Relaxed crystal structures

Sr2Ge2Se5 (P21/c), relaxed in r2SCAN:
{"group": "P2_1/c", "cell": {"a": 8.52, "b": 12.382, "c": 12.209, "beta": 130.58}, "sites": [["Sr", "4e", 0.0121, 0.162, 0.4656], ["Sr", "4e", 0.4631, 0.6987, 0.5234], ["Ge", "4e", 0.1598, 0.0512, 0.1618], ["Ge", "4e", 0.4855, 0.0185, 0.6894], ["Se", "4e", 0.0651, 0.2044, 0.2188], ["Se", "4e", 0.0945, 0.0889, 0.9387], ["Se", "4e", 0.2533, 0.5578, 0.9612], ["Se", "4e", 0.3269, 0.5091, 0.2894], ["Se", "4e", 0.4822, 0.7102, 0.7961]]}

SrAlSiN3 (Pmc21), relaxed in r2SCAN:
{"group": "Pmc2_1", "cell": {"a": 9.873, "b": 5.76, "c": 5.157}, "sites": [["Sr", "2a", 0, 0.1944, 0], ["Sr", "2b", 0.5, 0.6757, -0.003], ["Al", "4c", 0.1817, 0.6547, 0.9804], ["Si", "4c", 0.3277, 0.1464, 0.9872], ["N", "4c", 0.2425, 0.3727, 0.1318], ["N", "4c", 0.2824, 0.8912, 0.1574], ["N", "2a", 0, 0.7157, 0.0004], ["N", "2b", 0.5, 0.2007, 0.001]]}

K2Sr3Br8 (C2/m), relaxed in r2SCAN:
{"group": "C2/m", "cell": {"a": 16.12, "b": 9.109, "c": 7.713, "beta": 109.73}, "sites": [["K", "4i", 0.2707, 0, 0.8462], ["Sr", "2a", 0, 0, 0], ["Sr", "4h", 0, 0.2601, 0.5], ["Br", "4i", 0.1067, 0, 0.415], ["Br", "4i", 0.386, 0, 0.5667], ["Br", "8j", 0.1151, 0.2265, 0.9019]]}

K2Sr3Br8 (C2), relaxed in r2SCAN:
{"group": "C2", "cell": {"a": 15.93, "b": 9.725, "c": 10.231, "beta": 140.94}, "sites": [["Sr", "2a", 0, 0, 0], ["Sr", "4c", 0.3414, 0.997, 0.6345], ["K", "4c", 0.2504, 0.7472, 0.0032], ["Br", "4c", 0.0747, 0.8043, 0.3115], ["Br", "4c", 0.9244, 0.1901, 0.6832], ["Br", "4c", 0.8488, 0.4952, 0.9379], ["Br", "4c", 0.2895, 0.9997, 0.2731]]}

K2Ba3Br8 (C2), no spin, relaxed in r2SCAN:
{"group": "C2", "cell": {"a": 13.787, "b": 9.778, "c": 9.881, "beta": 134.45}, "sites": [["Ba", "2a", 0, 0, 0], ["Ba", "4c", 0.3722, 0.8914, 0.6271], ["K", "4c", 0.2469, 0.6232, 0.11], ["Br", "4c", 0.0767, 0.7135, 0.2498], ["Br", "4c", 0.9235, 0.0705, 0.614], ["Br", "4c", 0.8318, 0.3024, 0.9056], ["Br", "4c", 0.3221, 0.9391, 0.2527]]}
